Relaxed structures from a DFT study of these cases:
- C on O's site with added F near the interface of amorphous SiO2 on amorphous InGaZnO4 (model 2)
- C on O's site near the interface of amorphous SiO2 on amorphous InGaZnO4 (model 2)

They can include metastable forms and reference structures, such as a clean host or a free molecule. Learned potentials proposed many of the starting structures, and made any amorphous part.

A periodic cell (CGa20In20O149Si35Zn20, charge +4), relaxed in r2SCAN:
245
Lattice="11 0 0 0 11 0 0 0 26.7144" pbc="T T T"
Zn 8.79 1.331 0.107
O 4.569 3.171 0.09
O 3.59 9.001 0.071
O 1.204 6.966 0.161
In 10.751 9.088 0.246
O 6.79 1.448 0.321
Zn 10.798 3.412 0.568
O 7.077 3.957 0.716
O 6.515 9.496 0.693
O 6.577 6.879 0.75
Ga 2.571 10.361 0.821
O 9.415 10.632 0.825
Zn 5.668 0.173 1.2
Zn 2.829 7.621 1.218
O 3.81 0.456 1.517
Zn 2.831 2.158 1.613
Zn 0.101 6.06 1.609
O 9.477 2.471 1.718
O 3.873 6.145 1.708
O 1.364 9.231 1.708
O 1.008 4.279 1.937
O 9.146 5.54 1.905
O 9.696 8.123 1.974
In 8.086 9.572 2.15
Zn 10.303 0.701 2.234
O 1.138 1.32 2.456
In 5.645 6.645 2.617
In 8.141 3.715 2.782
O 3.417 3.169 3.117
In 2.806 5.152 3.135
Ga 8.819 6.91 3.142
O 3.497 8.672 3.173
O 6.287 10.614 3.195
O 1.132 6.743 3.266
O 7.237 7.951 3.359
O 6.758 2.322 3.537
Ga 1.614 8.559 3.497
O 8.97 10.905 3.505
In 0.47 3.085 3.606
O 6.851 5.226 3.578
Ga 4.647 9.977 3.763
Zn 4.918 2.405 3.969
Zn 1.937 0.607 4.129
O 9.721 3.888 4.301
O 3.854 0.54 4.401
Ga 7.431 0.833 4.355
O 4.452 6.19 4.511
O 0.968 9.885 4.596
O 9.447 6.837 4.888
O 1.862 4.536 5.019
Zn 10.162 10.928 5.138
O 0.642 1.691 5.151
Ga 6.053 5.179 5.266
In 0.431 6.135 5.295
Zn 7.002 8.55 5.268
O 5.017 9.064 5.42
O 8.799 1.276 5.577
Ga 3.821 7.579 5.621
O 1.925 7.719 5.631
O 4.972 3.671 5.756
O 6.301 0.89 6.077
O 6.732 6.781 6.135
O 8.465 9.481 6.133
Ga 3.133 3.745 6.161
In 9.439 3.117 6.294
O 7.586 4.373 6.285
Ga 8.542 6.022 6.393
In 4.37 0.268 6.465
Ga 1.258 9.374 6.523
O 2.901 1.942 6.631
O 10.259 5.194 6.789
O 0.098 10.814 6.915
Ga 1.048 1.411 7.053
Zn 6.455 2.827 7.11
Zn 7.976 0.274 7.164
O 2.917 9.912 7.191
O 4.043 6.841 7.314
Ga 9.301 8.764 7.605
O 0.003 2.794 7.755
O 0.122 8.405 7.778
O 8.174 2.109 7.915
O 2.904 4.268 7.931
Zn 5.861 7.306 7.859
O 8.636 7.043 8.035
Zn 0.336 4.597 8.374
Ga 2.957 6.041 8.516
O 4.636 0.782 8.61
Zn 3.249 2.317 8.649
O 8.482 9.968 8.775
O 1.714 1.11 8.906
O 1.185 6.239 8.88
O 5.602 8.938 8.862
O 6.213 3.176 9.11
In 3.736 9.93 9.142
O 6.321 5.952 9.195
Ga 8.127 6.063 9.538
Ga 0.886 7.968 9.466
Ga 8.232 2.735 9.634
O 2.791 8.127 9.733
Ga 0.505 2.021 9.924
O 8.971 4.466 9.972
Zn 9.777 10.756 9.981
Ga 5.411 4.572 10.058
O 9.73 1.652 10.174
O 0.912 3.822 10.306
In 7.07 9.127 10.284
In 5.471 1.499 10.402
O 3.998 3.068 10.404
O 3.627 5.655 10.38
O 0.227 9.44 10.511
O 8.236 7.312 10.933
Ga 2.6 4.07 11.066
Ga 3.841 7.386 11.152
O 3.53 10.693 11.162
O 7.356 2.242 11.261
O 0.26 7.035 11.41
O 6.16 10.766 11.387
Zn 10.178 4.345 11.536
O 8.656 10.012 11.522
O 0.965 1.387 11.644
O 5.567 7.949 11.698
O 6.024 4.877 11.757
In 1.607 10.455 11.867
C 0.15 5.95 12.137
In 9.851 8.49 12.142
O 3.052 8.343 12.536
In 7.78 0.639 12.565
In 7.036 6.477 12.586
In 4.728 9.74 12.672
O 2.401 3.833 12.821
Zn 6.677 3.481 12.854
O 0.759 5.961 13.241
O 0.519 9.169 13.411
O 6.176 1.802 13.546
In 0.914 2.344 13.48
O 10.12 3.446 13.458
O 8.84 7.433 13.625
O 7.918 4.76 13.696
Zn 1.723 7.608 13.666
O 9.248 0.442 13.95
O 1.501 0.397 14.055
O 4.515 5.887 14.096
O 5.425 10.504 14.383
In 2.705 4.959 14.536
Si 9.073 4.027 14.609
O 6.597 7.303 14.628
Si 5.447 1.056 14.811
Si 0.921 10.09 14.775
O 3.934 1.626 14.986
Si 8.127 7.829 15.041
O 1.741 3.171 15.241
O 8.122 9.413 15.192
Si 5.179 6.763 15.272
Si 9.164 10.645 15.35
O 8.314 2.832 15.394
O 2.077 6.767 15.43
O 4.337 8.082 15.649
O 2.105 9.335 15.558
O 10.649 10.116 15.726
O 9.766 4.939 15.78
Si 3.029 2.499 15.983
O 6.276 1.39 16.162
Si 2.812 8.024 16.202
O 3.889 3.889 16.251
O 8.603 7.131 16.386
O 8.714 0.519 16.598
Si 7.794 1.827 16.563
O 5.426 5.92 16.623
Si 9.256 5.81 17.087
O 2.579 1.719 17.271
Si 4.732 4.693 17.417
O 2.779 7.937 17.773
O 8.131 5.04 17.944
O 7.976 2.43 18.034
O 5.841 3.776 18.077
O 10.39 6.287 18.128
O 0.448 0.746 18.418
O 3.654 5.111 18.516
Si 1.739 1.722 18.647
Si 7.367 3.79 18.63
O 1.246 3.191 19.101
Si 2.589 8.022 19.383
O 9.794 9.718 19.4
Si 10.69 0.054 19.677
O 2.785 1.141 19.73
Si 10.792 6.587 19.693
O 1.083 7.553 19.686
O 2.98 9.506 19.824
Si 3.755 5.459 20.113
O 7.387 3.798 20.233
O 3.578 7.051 20.194
O 9.707 1.111 20.427
O 0.077 5.154 20.413
Si 1.172 3.962 20.537
O 9.674 7.403 20.55
Si 2.49 10.817 20.613
O 5.188 5.097 20.684
O 0.888 10.713 20.74
Si 9.23 8.95 20.753
O 2.603 4.636 20.874
O 7.641 8.988 21.125
Si 6.443 4.414 21.404
O 0.884 2.845 21.685
Si 9.275 0.582 21.903
O 9.76 9.978 21.964
O 3.197 10.993 22.031
O 7.667 0.494 22.082
O 7.254 5.561 22.174
O 5.896 3.256 22.395
O 5.55 9.87 22.388
Si 7.151 9.959 22.357
O 9.953 1.563 22.989
Si 0.399 2.289 23.118
Si 4.367 10.711 23.08
O 9.456 4.897 23.43
O 8.816 7.355 23.434
Si 8.146 5.871 23.47
O 4.987 1.079 23.671
Si 5.324 2.651 23.758
O 7.748 9.635 23.854
O 1.306 1.23 23.987
O 3.911 3.351 24.244
O 0.468 3.53 24.155
O 3.737 9.838 24.297
O 0.709 6.073 24.425
Si 10.636 4.854 24.5
Si 8.819 8.586 24.477
O 7.322 5.635 24.816
O 2.984 7.319 24.904
O 6.395 2.919 24.957
O 10.26 9.055 24.992
Si 3.947 8.572 25.246
O 5.5 8.127 25.299
Si 1.875 6.31 25.503
Si 1.072 1.266 25.594
Si 3.338 3.49 25.735
O 2.594 4.903 25.941
O 8.122 8.054 25.904
O 10.643 1.831 26.105
O 10.09 4.817 26.062
O 2.257 2.313 26.251
O 1.336 10.82 26.281
Si 6.597 8.175 26.474
Si 6.203 2.907 26.566
In 8.135 5.591 26.659

A periodic cell (CGa20In20O149Si35Zn20, charge +3, net moment 1 μB), relaxed in r2SCAN:
245
Lattice="11 0 0 0 11 0 0 0 26.7144" pbc="T T T"
O 1.292 6.986 0.026
In 10.977 9.069 0.019
In 8.332 5.734 0.061
Zn 8.929 1.108 0.215
O 6.935 1.403 0.178
O 3.542 9.11 0.151
Zn 10.615 3.411 0.554
O 7.197 3.93 0.554
O 6.718 6.915 0.724
O 6.775 9.47 0.914
Zn 5.811 0.113 0.957
O 9.72 10.527 0.969
Ga 2.501 10.561 1.083
Zn 2.728 7.65 1.238
O 9.809 7.761 1.226
Zn 0 6.265 1.641
Zn 2.271 2.641 1.656
O 3.946 6.292 1.721
O 4.155 0.098 1.815
O 9.455 2.385 1.794
O 1.441 9.171 1.771
O 0.874 4.18 1.911
O 1.535 0.91 2.098
O 9.075 5.354 2.074
In 8.545 9.16 2.196
Zn 10.503 0.743 2.403
In 7.867 3.521 2.612
In 5.736 6.717 2.571
O 3.32 3.366 3.048
O 1.337 6.784 2.989
In 2.83 5.348 3.249
O 6.502 2.098 3.336
O 7.441 7.735 3.418
Ga 4.439 10.325 3.494
O 8.874 10.834 3.456
Ga 1.481 8.546 3.59
O 6.765 5.17 3.662
In 0.064 3.643 3.755
Ga 8.573 6.117 3.766
O 3.398 8.825 3.77
O 6.224 10.253 3.852
Zn 4.715 2.467 4.022
Zn 1.831 0.796 4.127
Ga 7.342 0.703 4.213
O 0.139 1.686 4.305
O 9.184 4.156 4.411
O 4.406 6.368 4.421
O 3.727 0.706 4.503
O 0.742 10.006 4.504
O 9.786 6.998 4.771
Zn 9.954 0.174 5.101
O 1.455 4.687 5.138
Zn 6.788 8.715 5.114
Ga 5.698 5.261 5.314
Ga 3.621 7.794 5.475
O 8.448 1.423 5.552
O 4.508 3.758 5.602
O 1.686 7.806 5.571
In 0.145 6.321 6.12
O 4.905 9.088 6.09
O 8.165 9.707 6.083
Ga 2.722 3.709 6.167
O 6.54 6.87 6.176
Ga 0.927 9.485 6.324
O 5.957 1.129 6.441
In 8.934 3.302 6.374
O 6.983 4.34 6.407
In 4.174 0.175 6.544
O 2.388 1.899 6.471
O 10.837 10.996 6.873
O 3.866 6.66 7.02
O 2.477 10.085 7.104
Zn 7.668 0.474 7.178
O 9.459 5.3 7.241
Ga 0.789 1.492 7.322
Zn 6.006 2.88 7.264
Ga 7.674 5.913 7.293
O 10.767 8.384 7.449
O 10.743 2.968 7.493
Ga 8.97 8.928 7.478
Zn 5.366 7.812 7.569
O 2.673 4.191 7.953
O 7.939 2.331 8.12
O 0.9 6.103 8.262
Ga 2.819 6.031 8.36
O 8.188 7.52 8.364
Zn 10.853 4.49 8.675
O 8.254 10.228 8.728
O 4.184 0.697 8.789
Zn 3.174 2.574 8.867
O 5.275 3.252 9.035
O 7.01 5.454 9.045
O 1.522 1.234 9.093
In 2.636 10.278 9.12
Ga 0.512 7.809 9.151
O 2.421 7.976 9.218
O 5.247 8.436 9.359
Ga 8.531 2.74 9.765
Ga 8.564 6.277 9.803
Ga 5.507 4.858 9.918
O 3.945 5.893 9.935
O 0.437 9.665 9.94
Zn 9.731 10.664 9.913
In 6.991 9.167 10.131
O 9.288 4.475 10.162
O 9.839 1.539 10.333
In 5.252 1.612 10.393
O 10.221 7.165 10.367
Ga 3.862 7.75 10.539
Ga 0.627 1.863 10.566
O 0.77 3.667 10.812
O 3.455 2.777 10.882
O 7.282 2.23 11.094
O 7.734 7.31 11.148
O 3.269 9.711 11.07
O 5.907 10.791 11.328
O 8.612 9.878 11.459
Ga 2.449 4.181 11.564
O 5.965 4.87 11.748
O 2.156 7.238 11.818
In 1.349 9.794 11.8
Zn 10.292 4.48 11.912
C 1.649 6.096 11.996
O 1.066 0.876 12.07
O 4.94 7.921 12.146
In 9.517 8.08 12.178
In 7.578 0.502 12.449
O 0.486 5.977 12.544
Zn 7.046 3.546 12.618
In 6.51 6.661 12.682
In 4.483 9.824 12.814
O 8.693 4.505 13.29
O 0.144 8.923 13.276
O 2.353 3.622 13.383
O 6.311 2.041 13.582
O 2.451 10.051 13.747
O 9.105 0.637 13.78
O 8.243 7.521 13.795
In 1.275 1.788 13.876
O 10.755 3.269 14.046
In 3.947 4.891 14.117
O 5.796 10.622 14.152
O 5.732 6.108 14.535
Si 1.11 9.498 14.495
Si 9.402 3.928 14.655
Si 5.733 1.116 14.789
O 0.307 10.859 15.009
Zn 1.12 4.485 15.094
Si 9.623 10.925 15.104
O 4.178 1.499 15.164
Si 8.218 8.074 15.339
O 9.068 9.435 15.345
O 2.369 5.927 15.412
O 8.34 3.09 15.506
O 4.038 7.928 15.478
O 1.395 8.409 15.617
O 1.838 2.66 15.697
O 10.13 4.958 15.787
Si 5.456 7.173 15.754
O 6.657 8.242 15.778
O 6.649 1.228 16.122
Si 2.592 7.407 16.08
Si 3.357 2.432 16.209
O 4.191 3.884 16.2
O 9.293 0.801 16.409
O 8.855 7.074 16.412
Si 8.083 1.856 16.552
O 5.3 6.207 17.037
Si 9.538 5.812 17.121
Si 4.857 4.721 17.494
O 3.23 1.838 17.667
O 2.691 7.494 17.665
O 6.116 3.881 17.968
O 8.479 4.952 17.955
O 8.139 2.358 18.071
O 10.708 6.27 18.115
O 0.807 0.745 18.374
Si 7.591 3.772 18.626
O 3.729 4.79 18.614
Si 2.07 1.718 18.802
O 1.467 3.157 19.219
Si 2.707 7.893 19.24
O 9.899 9.751 19.215
Si 10.906 0.009 19.537
O 3.124 9.427 19.491
Si 10.963 6.573 19.721
O 1.249 7.529 19.809
O 2.934 1.053 19.988
O 3.765 6.984 20.03
Si 3.884 5.388 20.136
O 7.554 3.818 20.223
O 9.996 1.121 20.306
O 0.197 5.132 20.437
O 9.768 7.42 20.416
Si 2.616 10.567 20.54
Si 1.316 3.964 20.629
O 5.357 5.113 20.641
Si 9.329 8.978 20.582
O 1.018 10.436 20.573
O 7.738 9.017 20.934
O 2.723 4.688 20.998
Si 6.576 4.402 21.397
Si 9.41 0.592 21.738
O 7.787 0.525 21.793
O 1.006 2.865 21.766
O 9.861 9.985 21.793
O 3.205 10.48 22.006
O 7.343 5.505 22.248
Si 7.259 10.007 22.167
O 5.934 3.218 22.278
O 5.669 9.849 22.273
O 10.02 1.538 22.89
Si 4.442 10.585 23.016
Si 0.446 2.269 23.154
O 4.948 1.065 23.399
O 9.61 5.008 23.41
O 8.816 7.43 23.353
Si 8.257 5.913 23.512
Si 5.345 2.6 23.63
O 7.869 9.774 23.663
O 1.351 1.206 24.003
O 3.962 3.305 24.177
O 0.447 3.473 24.222
O 0.928 6.001 24.346
Si 8.874 8.701 24.355
O 3.905 9.895 24.364
Si 10.759 4.889 24.508
O 6.468 2.82 24.788
O 10.326 9.187 24.799
O 7.525 5.668 24.902
O 3.153 7.357 24.901
O 5.566 8.292 25.45
Si 3.995 8.663 25.381
Si 2.053 6.311 25.462
Si 1.155 1.243 25.621
Si 3.456 3.461 25.7
O 8.157 8.248 25.77
O 2.78 4.907 25.924
O 10.206 4.899 26.066
O 10.719 1.773 26.164
O 2.326 2.34 26.241
O 1.499 10.787 26.235
Si 6.336 2.867 26.403
Si 6.738 8.262 26.526
O 4.722 3.101 26.69

A periodic cell (CGa20In20O149Si35Zn20, charge +3, net moment 1 μB), relaxed in r2SCAN:
245
Lattice="11 0 0 0 11 0 0 0 26.7144" pbc="T T T"
O 1.314 6.944 0.016
In 10.986 9.059 0.002
In 8.373 5.763 0.084
O 3.539 9.077 0.145
Zn 8.966 1.1 0.224
O 6.979 1.413 0.2
Zn 10.644 3.405 0.561
O 7.225 3.947 0.591
O 6.724 6.918 0.728
O 6.783 9.473 0.919
Zn 5.845 0.134 0.981
O 9.74 10.508 0.974
Ga 2.521 10.525 1.079
Zn 2.74 7.611 1.235
O 9.809 7.732 1.186
Zn 2.312 2.612 1.645
Zn 0.024 6.257 1.643
O 3.971 6.265 1.729
O 4.177 0.064 1.817
O 9.5 2.372 1.815
O 1.453 9.142 1.77
O 0.924 4.147 1.907
O 1.559 0.885 2.086
O 9.125 5.341 2.081
In 8.557 9.143 2.191
Zn 10.527 0.715 2.411
In 7.901 3.498 2.628
In 5.76 6.694 2.58
O 3.364 3.33 3.041
O 1.37 6.758 2.978
In 2.859 5.311 3.25
O 6.534 2.067 3.343
O 7.474 7.712 3.42
Ga 4.471 10.293 3.495
O 8.897 10.808 3.463
Ga 1.516 8.513 3.593
In 0.099 3.604 3.743
O 6.806 5.153 3.667
Ga 8.611 6.096 3.77
O 3.435 8.791 3.773
O 6.255 10.221 3.854
Zn 4.743 2.429 4.03
Zn 1.867 0.744 4.098
Ga 7.36 0.676 4.245
O 0.195 1.656 4.328
O 9.224 4.13 4.405
O 4.442 6.338 4.436
O 3.752 0.664 4.516
O 0.785 9.972 4.509
O 9.828 6.984 4.759
Zn 9.986 0.134 5.098
O 1.501 4.661 5.113
Zn 6.833 8.686 5.124
Ga 5.75 5.242 5.323
Ga 3.657 7.763 5.486
O 8.494 1.394 5.558
O 4.558 3.737 5.6
O 1.724 7.769 5.571
In 0.168 6.3 6.12
O 4.951 9.047 6.097
O 8.202 9.678 6.101
Ga 2.768 3.711 6.155
O 6.588 6.843 6.202
Ga 0.967 9.451 6.336
O 6.005 1.077 6.399
In 8.986 3.273 6.37
O 7.035 4.318 6.407
O 2.491 1.894 6.531
In 4.218 0.108 6.558
O 10.883 10.97 6.856
O 3.905 6.647 7.051
O 2.519 10.01 7.143
Zn 7.71 0.447 7.194
Zn 6.057 2.835 7.208
O 9.508 5.253 7.229
Ga 0.841 1.459 7.281
Ga 7.732 5.88 7.315
O 10.816 2.946 7.442
O 10.796 8.371 7.461
Ga 8.996 8.907 7.509
Zn 5.411 7.788 7.589
O 2.689 4.2 7.936
O 7.997 2.305 8.116
O 0.912 6.112 8.232
Ga 2.817 6.04 8.361
O 8.264 7.466 8.378
Zn 10.959 4.447 8.644
Zn 3.233 2.498 8.718
O 4.243 0.595 8.761
O 8.252 10.188 8.757
O 1.574 1.194 9.041
O 5.322 3.219 8.964
O 7.051 5.441 9.072
Ga 0.524 7.799 9.179
In 2.637 10.24 9.171
O 2.447 7.873 9.313
O 5.251 8.337 9.403
Ga 8.57 2.738 9.767
Ga 5.547 4.806 9.886
Ga 8.603 6.286 9.861
O 0.482 9.687 9.895
Zn 9.75 10.69 9.903
O 3.871 5.728 10.021
O 9.32 4.472 10.187
In 6.959 9.146 10.214
In 5.265 1.582 10.346
O 9.928 1.575 10.297
O 10.296 7.113 10.435
Ga 0.729 1.917 10.479
O 0.933 3.75 10.584
Ga 3.874 7.737 10.631
O 3.477 2.721 10.732
O 7.287 2.245 11.06
Ga 2.704 4.358 11.19
O 7.791 7.328 11.194
O 3.171 9.695 11.151
O 5.878 10.789 11.346
O 8.59 9.948 11.459
Zn 10.486 4.507 11.745
O 5.855 4.874 11.727
In 1.196 9.904 11.921
C 1.78 6.098 11.96
O 1.158 1.068 12.077
O 2.343 7.208 12.058
O 5.065 7.949 12.146
In 9.6 8.231 12.197
In 7.555 0.546 12.441
Zn 6.923 3.539 12.587
O 0.66 5.896 12.647
In 6.595 6.559 12.742
In 4.438 9.813 12.846
O 2.753 3.872 13.063
O 8.204 4.792 13.428
O 6.26 2.012 13.525
In 1.248 2.404 13.596
O 10.469 3.581 13.552
O 9.086 0.833 13.73
O 8.292 7.531 13.792
O 2.322 9.823 13.758
O 0.089 8.314 14.073
O 5.712 10.624 14.219
O 5.279 6.14 14.446
Si 9.258 4.165 14.495
In 3.46 5.08 14.481
Zn 0.38 6.474 14.583
Si 1.065 9.467 14.74
Si 5.717 1.145 14.788
O 0.188 10.822 14.904
Si 9.565 0.042 15.028
O 4.191 1.585 15.166
O 8.758 9.66 15.21
Si 8.208 8.172 15.29
O 1.862 2.892 15.428
O 8.485 3.192 15.492
O 2.14 6.386 15.488
O 10.019 5.28 15.559
Si 5.365 7.163 15.744
O 4.064 8.122 15.689
O 6.641 8.1 15.685
O 6.696 1.351 16.067
Si 3.245 2.483 16.109
O 1.569 8.9 16.161
O 4.068 3.968 16.25
O 9.32 0.881 16.38
Si 2.64 7.717 16.365
Si 8.141 1.962 16.503
O 8.982 7.378 16.463
O 5.279 6.185 17.02
Si 9.482 5.968 17.058
O 2.998 1.841 17.522
Si 4.801 4.739 17.553
O 8.346 5.096 17.775
O 2.849 7.467 17.909
O 8.18 2.489 18.02
O 6.055 3.876 17.987
O 10.663 6.242 18.111
O 0.694 0.699 18.376
Si 7.573 3.878 18.56
Si 1.948 1.694 18.741
O 3.701 4.84 18.693
O 1.367 3.126 19.2
O 9.88 9.69 19.257
Si 2.696 7.867 19.478
Si 10.845 10.978 19.576
Si 10.912 6.54 19.728
O 3.134 9.385 19.74
O 2.906 1.046 19.863
O 1.173 7.529 19.857
O 7.589 3.96 20.159
O 9.906 1.073 20.33
Si 3.829 5.317 20.26
O 3.66 6.912 20.327
O 0.164 5.104 20.439
O 9.692 7.359 20.417
Si 1.24 3.894 20.628
Si 9.275 8.923 20.607
O 0.99 10.497 20.632
Si 2.588 10.648 20.606
O 5.305 5.021 20.734
O 7.68 8.969 20.943
O 2.668 4.542 21.049
Si 6.612 4.391 21.406
O 0.894 2.78 21.74
O 7.724 0.476 21.802
Si 9.346 0.538 21.767
O 9.807 9.931 21.818
O 3.191 10.764 22.068
O 5.591 9.825 22.249
Si 7.188 9.962 22.167
O 6.082 3.14 22.281
O 7.333 5.514 22.273
O 9.958 1.471 22.93
Si 4.442 10.625 23.054
Si 0.387 2.21 23.159
O 9.611 5.001 23.408
O 8.835 7.427 23.359
O 5.093 1.023 23.527
Si 8.265 5.914 23.529
Si 5.462 2.582 23.653
O 7.795 9.73 23.664
O 1.32 1.167 23.996
O 4.056 3.285 24.158
O 0.422 3.435 24.203
O 0.946 5.958 24.336
O 3.863 9.865 24.345
Si 8.854 8.705 24.354
Si 10.762 4.861 24.502
O 6.565 2.861 24.817
O 10.297 9.227 24.793
O 7.551 5.679 24.929
O 3.169 7.325 24.891
Si 2.074 6.271 25.45
O 5.57 8.301 25.445
Si 3.992 8.642 25.372
Si 1.176 1.219 25.618
Si 3.507 3.428 25.672
O 8.155 8.251 25.774
O 2.814 4.867 25.892
O 10.22 4.877 26.062
O 10.754 1.761 26.184
O 2.376 2.301 26.204
O 1.513 10.76 26.232
Si 6.387 2.881 26.427
Si 6.736 8.265 26.529
O 4.763 3.082 26.682

A periodic cell (CGa20In20O149Si35Zn20, charge +2), relaxed in r2SCAN:
245
Lattice="11 0 0 0 11 0 0 0 26.7144" pbc="T T T"
In 8.333 5.65 -0.002
O 1.347 6.956 0.035
In 0.024 9.034 0.031
Zn 8.959 1.054 0.213
O 6.961 1.316 0.198
O 3.595 9.084 0.18
O 7.223 3.853 0.516
Zn 10.635 3.366 0.553
O 6.722 6.84 0.678
O 6.857 9.411 0.903
Zn 5.848 0.025 1.009
O 9.765 10.49 0.971
Ga 2.53 10.544 1.098
Zn 2.751 7.635 1.279
O 9.869 7.743 1.256
Zn 0.019 6.221 1.642
Zn 2.291 2.614 1.652
O 3.968 6.25 1.701
O 4.179 0.076 1.837
O 9.462 2.344 1.769
O 1.461 9.161 1.776
O 0.883 4.151 1.912
O 9.065 5.313 2.015
O 1.559 0.891 2.104
In 8.601 9.117 2.214
Zn 10.524 0.72 2.408
In 5.753 6.683 2.543
In 7.87 3.477 2.587
O 3.354 3.338 3.027
O 1.384 6.768 2.959
In 2.85 5.312 3.24
O 6.498 2.064 3.321
O 7.448 7.695 3.396
O 8.878 10.813 3.44
Ga 4.43 10.301 3.525
O 6.763 5.134 3.636
Ga 1.469 8.526 3.598
Ga 8.58 6.074 3.714
O 3.395 8.795 3.748
In 0.073 3.623 3.763
O 6.227 10.217 3.817
Zn 4.715 2.426 4.041
Ga 7.339 0.666 4.189
Zn 1.823 0.785 4.155
O 0.114 1.656 4.278
O 9.169 4.122 4.363
O 4.409 6.35 4.401
O 3.719 0.675 4.53
O 0.738 9.996 4.512
O 9.861 6.958 4.624
Zn 9.929 0.139 5.108
O 1.468 4.67 5.11
Zn 6.777 8.684 5.096
Ga 5.691 5.247 5.294
O 8.417 1.395 5.537
O 1.68 7.804 5.547
Ga 3.611 7.772 5.455
O 4.493 3.743 5.595
O 8.173 9.682 6.026
In 0.139 6.328 6.073
O 4.882 9.083 6.058
Ga 2.707 3.691 6.174
O 6.515 6.863 6.163
In 8.892 3.284 6.338
Ga 0.91 9.479 6.343
O 5.908 1.115 6.435
O 2.338 1.882 6.44
O 6.964 4.335 6.384
In 4.131 0.141 6.596
O 10.812 10.992 6.874
O 3.839 6.655 7.001
O 9.44 5.304 7.13
Zn 7.616 0.466 7.166
Zn 5.964 2.88 7.234
O 2.44 10.05 7.177
Ga 0.75 1.495 7.328
Ga 7.663 5.912 7.28
O 10.714 2.982 7.43
O 10.718 8.357 7.397
Ga 8.917 8.916 7.465
Zn 5.326 7.819 7.559
O 2.666 4.175 7.955
O 7.9 2.33 8.093
O 0.885 6.084 8.177
O 8.155 7.498 8.335
Ga 2.802 6.026 8.357
Zn 10.745 4.537 8.582
O 8.146 10.207 8.678
O 4.13 0.675 8.786
Zn 3.136 2.555 8.882
O 5.232 3.279 8.995
O 7.058 5.399 9.025
O 1.48 1.261 9.09
Ga 0.443 7.764 9.118
In 2.539 10.293 9.213
O 2.347 7.934 9.256
O 5.133 8.533 9.31
Ga 8.499 2.747 9.743
Ga 8.534 6.297 9.834
Ga 5.524 4.876 9.89
O 3.997 5.941 9.87
O 0.335 9.65 9.86
Zn 9.623 10.665 9.853
O 9.329 4.44 10.113
In 6.863 9.188 10.171
O 9.806 1.53 10.252
In 5.296 1.626 10.316
O 10.21 7.05 10.324
Ga 3.815 7.78 10.534
Ga 0.574 1.811 10.596
O 3.49 2.623 10.887
O 0.835 3.57 10.993
O 7.262 2.263 11.076
O 7.66 7.338 11.142
O 2.976 9.705 11.203
O 5.805 10.848 11.313
O 8.463 9.96 11.393
Ga 2.595 3.985 11.681
O 5.976 4.907 11.693
O 2.274 7.019 11.808
Zn 10.302 4.382 11.891
In 0.955 9.681 11.863
O 0.945 0.767 12.068
C 1.938 5.866 12.055
O 4.918 8.107 12.075
In 9.4 8.201 12.197
In 7.502 0.536 12.49
Zn 7.027 3.636 12.637
In 6.332 6.708 12.711
O 0.848 5.696 12.844
In 4.36 10.023 12.776
O 8.822 4.425 13.266
O 2.597 3.505 13.456
O 6.457 2.111 13.625
O 1.568 8.863 13.687
O 9.085 0.533 13.777
In 1.5 1.734 13.816
O 8.022 7.635 13.763
Zn 0.429 7.345 13.858
O 10.91 3.228 14.046
O 5.746 10.754 14.108
O 2.791 10.988 14.191
O 5.748 6.044 14.538
Si 9.536 3.851 14.639
Si 5.813 1.221 14.828
Si 1.694 9.993 14.843
In 1.53 4.565 14.931
O 0.327 10.894 14.92
Si 9.664 10.865 15.096
O 4.414 1.839 15.333
Si 8.111 8.089 15.323
O 1.579 6.601 15.421
O 9.107 9.37 15.354
O 8.494 3.004 15.497
O 3.989 7.795 15.476
Si 5.441 7.07 15.723
O 1.84 2.628 15.754
O 10.193 4.937 15.756
O 6.583 8.237 15.85
O 6.804 1.118 16.102
Si 2.563 7.672 16.235
O 1.898 9.166 16.2
Si 3.374 2.577 16.298
O 8.846 7.021 16.279
O 9.399 0.725 16.438
O 3.768 4.173 16.418
Si 8.197 1.79 16.551
Si 9.507 5.787 17.048
O 5.317 6.261 17.122
Si 4.811 4.794 17.533
O 6.072 3.8 17.627
O 3.247 1.832 17.701
O 2.753 7.308 17.773
O 8.42 4.939 17.862
O 8.15 2.352 18.055
O 10.626 6.271 18.098
O 0.803 0.785 18.432
Si 7.469 3.764 18.456
Si 2.098 1.731 18.835
O 4.02 4.784 18.917
O 1.533 3.19 19.248
O 9.903 9.762 19.242
Si 2.675 7.862 19.304
O 3.053 9.419 19.457
Si 10.898 0.03 19.573
Si 10.905 6.554 19.696
O 1.188 7.516 19.802
O 2.941 1.042 20.029
O 7.214 3.892 20.027
O 3.705 7.043 20.212
O 9.964 1.114 20.357
O 0.144 5.111 20.409
Si 3.896 5.459 20.381
O 9.727 7.411 20.41
Si 2.601 10.549 20.544
Si 9.323 8.974 20.592
O 1.002 10.458 20.62
Si 1.293 3.982 20.651
O 7.734 9.014 20.952
O 2.645 4.746 21.104
O 5.249 5.295 21.182
Si 6.551 4.4 21.421
Si 9.409 0.568 21.793
O 0.967 2.854 21.764
O 9.856 9.96 21.825
O 7.787 0.496 21.886
O 3.22 10.385 21.992
O 7.59 5.361 22.144
Si 7.271 9.965 22.217
O 6.037 3.135 22.281
O 5.685 9.792 22.332
O 10.035 1.512 22.942
Si 4.433 10.533 23.021
Si 0.472 2.237 23.167
O 8.889 7.366 23.33
O 4.91 1.031 23.362
O 9.76 4.969 23.398
Si 8.381 5.827 23.458
Si 5.382 2.54 23.613
O 7.892 9.688 23.701
O 1.381 1.153 23.989
O 4.022 3.288 24.174
O 0.547 3.425 24.258
O 1.033 5.96 24.362
Si 8.925 8.618 24.356
O 3.893 9.87 24.382
Si 10.868 4.851 24.529
O 6.502 2.695 24.786
O 7.593 5.549 24.813
O 10.364 9.127 24.811
O 3.243 7.313 24.94
O 5.627 8.322 25.439
Si 4.043 8.647 25.407
Si 2.137 6.274 25.496
Si 1.191 1.202 25.612
Si 3.503 3.412 25.696
O 8.213 8.112 25.761
O 2.847 4.86 25.955
O 10.266 4.871 26.066
O 10.754 1.729 26.157
O 2.362 2.297 26.227
O 1.542 10.751 26.235
Si 6.363 2.767 26.397
Si 6.793 8.208 26.516
O 4.757 3.019 26.686
